Relaxed surfaces of TaMnGeOsFe2 (Cmc21)

Miller indices refer to the conventional cell with roughly a = 4.8 Å, b = 8.4 Å, c = 7.9 Å. A slab's termination, or an adsorbate's site, needn't be the most stable one. Unless it was free, the lattice is the bulk crystal's, which may come from another functional.

A (010) slab (12 Fe, 6 Ge, 6 Mn, 6 Os and 6 Ta atoms, net moment 51.7 μB), relaxed in r2SCAN+rVV10 with the first 12 atoms held:
36
Lattice="4.8331 0 0 0 7.8803 0 0 0 27.33" pbc="T T F"
Ge 2.417 4.02 11.833
Ge 2.417 0.08 11.867
Fe 1.166 5.964 12.585
Fe 3.667 5.964 12.585
Mn 0 0.532 13.239
Ta 0 3.452 13.34
Os 2.417 2.038 13.38
Os 0 5.978 14.702
Ta 2.417 7.392 14.743
Mn 2.417 4.472 14.844
Fe 1.25 2.024 15.497
Fe 3.583 2.024 15.497
Ge 0.001 0.152 7.612
Ge 0 4.062 7.624
Fe 1.21 6.028 8.184
Fe 3.625 6.028 8.186
Os 0 2.091 8.94
Mn 2.417 0.548 8.997
Ta 2.417 3.518 9.082
Os 2.416 5.971 10.292
Ta 0 7.388 10.429
Mn 0 4.489 10.538
Fe 1.161 2.028 11.083
Fe 3.672 2.028 11.083
Ge 0 0.105 16.192
Ge 0 4 16.24
Fe 1.251 5.972 16.961
Fe 3.582 5.972 16.961
Mn 2.416 0.481 17.298
Ta 2.416 3.442 17.69
Os 0 1.981 17.921
Ta 0 7.449 18.887
Mn 0 4.53 19.05
Os 2.417 6.273 19.11
Fe 2.418 1.335 19.5
Fe 2.416 4.039 20.165

A (010) slab (24 Fe, 12 Ge, 12 Mn, 12 Os and 12 Ta atoms, net moment 102.6 μB), relaxed in r2SCAN+rVV10:
72
Lattice="7.8803 0 0 0 9.6662 0 0 0 28.0823" pbc="T T F"
Ge 0.13 9.635 7.594
Ge 4.022 9.654 7.664
Fe 0.008 4.867 7.974
Fe 5.997 8.378 8.17
Fe 6.009 1.133 8.278
Fe 5.221 4.839 8.649
Mn 0.538 2.407 9.015
Os 2.268 4.838 9.004
Os 2.039 9.641 8.973
Mn 0.553 7.259 9.065
Ta 3.44 2.446 9.156
Ta 3.438 7.224 9.181
Os 5.885 2.591 10.18
Os 5.897 7.093 10.19
Ta 7.341 9.659 10.405
Mn 4.474 0 10.505
Ta 7.379 4.84 10.459
Mn 4.342 4.841 10.852
Fe 1.987 1.163 11.097
Fe 1.986 3.673 11.135
Fe 1.991 8.501 11.137
Fe 1.991 5.994 11.168
Ge 0.02 2.404 11.809
Ge 3.985 2.405 11.883
Ge 0.034 7.256 11.858
Ge 3.986 7.259 11.908
Fe 5.929 1.172 12.498
Fe 5.935 8.491 12.502
Fe 5.928 3.657 12.605
Fe 5.936 6.018 12.612
Mn 0.483 9.664 13.21
Mn 0.489 4.838 13.278
Os 1.961 2.412 13.377
Ta 3.38 4.836 13.422
Ta 3.393 9.665 13.352
Os 1.97 7.256 13.451
Os 5.91 9.66 14.631
Ta 7.32 2.414 14.66
Os 5.901 4.837 14.706
Ta 7.333 7.251 14.73
Mn 4.429 2.412 14.805
Mn 4.424 7.252 14.872
Fe 1.996 1.232 15.47
Fe 1.988 3.593 15.477
Fe 1.988 6.078 15.584
Fe 1.995 8.424 15.58
Ge 0.044 4.844 16.199
Ge 0.046 9.657 16.174
Ge 3.974 9.66 16.224
Ge 3.961 4.846 16.274
Fe 5.932 1.255 16.915
Fe 5.926 3.576 16.947
Fe 5.931 8.415 16.946
Fe 5.927 6.086 16.985
Mn 0.402 2.408 17.23
Ta 3.439 2.41 17.623
Mn 0.534 7.25 17.578
Ta 3.4 7.257 17.677
Os 1.956 0.157 17.892
Os 1.945 4.659 17.903
Ta 7.378 0.026 18.901
Ta 7.38 4.804 18.926
Mn 4.493 9.657 19.017
Os 6.208 2.412 19.078
Mn 4.478 4.842 19.067
Os 5.979 7.275 19.109
Fe 1.281 2.411 19.434
Fe 2.069 6.116 19.805
Fe 2.057 8.538 19.912
Fe 3.948 2.382 20.108
Ge 0.082 7.262 20.419
Ge 4.071 7.28 20.488

A (001) slab (8 Fe, 4 Ge, 4 Mn, 4 Os and 4 Ta atoms, net moment 33.3 μB), relaxed in r2SCAN+rVV10 with the first 8 atoms held:
24
Lattice="4.8331 0 0 2.4165 4.3826 0 0 0 29.1684" pbc="T T F"
Ge 2.417 4.365 11.842
Ta 2.417 1.49 12.41
Os 4.833 1.53 13.825
Fe 3.667 3.647 13.838
Fe 5.999 3.647 13.838
Mn 2.417 1.389 15.33
Ge 4.833 0.017 15.782
Ta 4.833 2.893 16.35
Mn 2.417 1.312 7.612
Ge 4.833 0.03 7.684
Ta 4.833 2.895 8.593
Fe 1.238 0.742 9.907
Fe 3.595 0.742 9.907
Os 2.417 2.878 9.872
Mn 4.833 2.995 11.4
Fe 1.253 0.752 17.769
Fe 3.58 0.752 17.769
Os 2.417 2.87 17.771
Mn 4.833 3.043 19.274
Ge 2.417 4.377 19.711
Ta 2.417 1.521 20.305
Os 4.833 1.561 21.579
Fe 3.646 3.71 21.76
Fe 6.02 3.71 21.76

A (110) slab (12 Fe, 6 Ge, 6 Mn, 6 Os and 6 Ta atoms, net moment 52.5 μB), relaxed in r2SCAN+rVV10:
36
Lattice="5.0047 0 0 0 7.8803 0 0 0 27.5804" pbc="T T F"
Ge 0.035 7.815 7.643
Fe 3.727 5.781 8.152
Os 1.244 5.758 8.365
Fe 4.993 2.029 8.762
Mn 2.643 3.433 8.916
Ta 2.547 0.396 8.967
Fe 2.664 5.874 10.239
Ta 0.145 4.421 10.258
Mn 0.092 7.345 10.319
Os 1.339 1.903 10.862
Fe 3.925 1.932 10.862
Ge 2.65 3.867 11.685
Ge 2.7 7.818 11.724
Os 4.024 5.851 12.443
Fe 1.441 5.867 12.454
Ta 0.2 0.5 13.075
Fe 2.7 1.929 13.092
Mn 0.279 3.415 13.087
Ta 2.808 4.441 14.505
Fe 0.308 5.869 14.489
Mn 2.729 7.356 14.493
Fe 1.568 1.927 15.127
Os 3.989 1.911 15.138
Ge 0.309 3.878 15.856
Ge 0.358 7.807 15.895
Os 1.669 5.844 16.718
Fe 4.089 5.872 16.719
Ta 2.864 0.481 17.322
Fe 0.344 1.934 17.341
Mn 2.916 3.405 17.261
Ta 0.462 4.336 18.614
Mn 0.365 7.373 18.664
Fe 3.02 5.97 18.819
Os 1.765 1.818 19.216
Fe 4.286 1.84 19.428
Ge 2.974 3.875 19.938

A (130) slab (20 Fe, 10 Ge, 10 Mn, 10 Os and 10 Ta atoms, net moment 86.3 μB), relaxed in r2SCAN+rVV10:
60
Lattice="7.8803 0 0 0 8.4714 0 0 0 27.3503" pbc="T T F"
Fe 1.778 0.389 7.479
Os 5.815 7.902 7.66
Ge 3.855 4.077 8.643
Fe 1.885 2.685 8.681
Ge 7.788 4.137 8.679
Fe 5.813 5.606 8.705
Mn 7.378 1.284 8.772
Mn 3.413 6.851 8.805
Ta 4.452 1.212 8.905
Ta 0.41 6.975 8.897
Os 1.956 0.584 9.842
Fe 1.889 4.855 9.829
Os 5.835 3.323 9.915
Fe 5.875 7.551 9.953
Fe 5.866 1.258 11.237
Ta 0.517 2.653 11.163
Ta 4.421 5.401 11.211
Mn 7.342 5.434 11.192
Fe 1.922 6.809 11.156
Ge 3.878 8.245 11.235
Mn 3.424 2.581 11.28
Ge 7.827 8.293 11.259
Os 1.921 4.725 12.34
Fe 1.941 0.501 12.436
Fe 5.87 3.265 12.372
Os 5.871 7.47 12.518
Mn 7.365 1.165 13.622
Fe 1.93 2.498 13.646
Ta 0.514 6.772 13.643
Ta 4.455 1.102 13.708
Ge 3.874 3.947 13.664
Ge 7.814 3.926 13.687
Fe 5.87 5.375 13.704
Mn 3.425 6.709 13.729
Os 1.931 0.403 14.832
Fe 5.881 7.372 14.915
Os 5.861 3.149 15.011
Fe 1.93 4.608 14.978
Ta 0.481 2.472 16.14
Mn 7.364 5.293 16.07
Fe 1.926 6.615 16.114
Ge 3.887 8.052 16.091
Ge 7.818 8.1 16.116
Fe 5.862 1.064 16.194
Mn 3.401 2.439 16.159
Ta 4.458 5.221 16.187
Fe 1.935 0.322 17.397
Os 1.895 4.55 17.435
Fe 5.829 3.018 17.521
Os 5.896 7.29 17.509
Ta 0.512 6.662 18.445
Ta 4.35 0.898 18.453
Mn 7.353 1.022 18.546
Fe 1.873 2.268 18.646
Mn 3.438 6.589 18.578
Ge 3.848 3.736 18.672
Ge 7.795 3.796 18.707
Fe 5.826 5.189 18.669
Os 1.875 8.443 19.69
Fe 5.718 7.484 19.871

A (111) slab (24 Fe, 12 Ge, 12 Mn, 12 Os and 12 Ta atoms, net moment 103.5 μB), relaxed in r2SCAN+rVV10 with the first 28 atoms held:
72
Lattice="9.3352 0 0 2.864 9.591 0 0 0 26.1053" pbc="T T F"
Fe 9.033 2.484 11.179
Mn 6.358 3.273 11.198
Fe 10.465 7.279 11.179
Mn 7.79 8.069 11.198
Mn 1.652 4.429 11.881
Mn 3.084 9.225 11.881
Os 2.963 0.152 12.41
Fe 3.714 2.628 12.417
Os 4.395 4.948 12.41
Fe 5.146 7.424 12.417
Ge 5.325 0.83 12.693
Ge 6.757 5.625 12.693
Os 7.726 1.527 12.973
Fe 8.429 3.84 12.978
Os 9.158 6.323 12.973
Fe 9.861 8.635 12.978
Ta 1.162 1.945 13.588
Ta 2.594 6.74 13.588
Ta 5.887 3.257 14.185
Fe 3.11 3.984 14.217
Ta 7.319 8.052 14.185
Fe 4.542 8.78 14.217
Ge 10.099 4.658 14.542
Ge 11.531 9.454 14.542
Fe 6.35 0.498 14.907
Mn 3.675 1.287 14.927
Fe 7.782 5.293 14.907
Mn 5.107 6.082 14.927
Fe 4.217 9.057 7.63
Mn 7.503 0.394 7.707
Mn 2.934 1.649 8.316
Mn 4.331 6.363 8.313
Fe 7.759 9.443 8.604
Fe 6.297 4.597 8.695
Os 5.653 2.185 8.769
Ge 8.065 2.868 8.761
Os 6.957 7.032 8.761
Ge 9.395 7.632 8.855
Fe 0.362 1.071 9.173
Fe 1.755 5.843 9.207
Os 2.502 8.331 9.22
Os 1.094 3.558 9.352
Ta 3.831 3.928 9.901
Ta 5.313 8.709 9.859
Ta 8.578 5.263 10.358
Ta 7.131 0.476 10.484
Fe 4.38 1.175 10.497
Fe 5.796 5.952 10.499
Ge 2.001 1.821 10.837
Ge 3.431 6.659 10.831
Mn 8.323 2.444 15.592
Mn 9.773 7.242 15.552
Os 1.696 2.947 16.135
Fe 2.47 5.421 16.145
Fe 1.016 0.603 16.204
Os 3.132 7.768 16.195
Ge 4.131 3.609 16.305
Ge 5.486 8.409 16.643
Fe 5.792 1.843 16.736
Os 6.52 4.325 16.75
Fe 7.187 6.676 16.732
Os 7.895 9.102 16.711
Ta 10.632 9.577 17.141
Ta 9.238 4.78 17.18
Ta 3.27 1.378 17.625
Ta 4.552 5.921 17.629
Fe 9.858 2.045 18.044
Fe 11.207 6.65 18.018
Ge 9.018 7.455 18.167
Ge 7.545 2.616 18.286
Mn 2.531 4.065 18.512
Fe 5.056 3.252 18.604
